Relaxed crystal structures

TlMnSe2 (P-3m1), relaxed in r2SCAN:
{"group": "P-3m1", "cell": {"a": 3.816, "c": 7.652}, "sites": [["Tl", "1a", 0, 0, 0], ["Mn", "1b", 0, 0, 0.5], ["Se", "2d", "1/3", "2/3", 0.3158]]}

Ni2MnGe (Pmmn), relaxed in r2SCAN:
{"group": "Pmmn", "origin": 2, "cell": {"a": 4.208, "b": 5.312, "c": 4.294}, "sites": [["Mn", "2a", 0.25, 0.25, 0.3004], ["Ge", "2b", 0.25, 0.75, 0.2883], ["Ni", "4e", 0.25, 1.0009, 0.8038]]}

NiMnS2 (P-3m1), relaxed in HSE06:
{"group": "P-3m1", "cell": {"a": 3.558, "c": 5.828}, "sites": [["Ni", "1a", 0, 0, 0], ["Mn", "1b", 0, 0, 0.5], ["S", "2d", "1/3", "2/3", 0.2326]]}
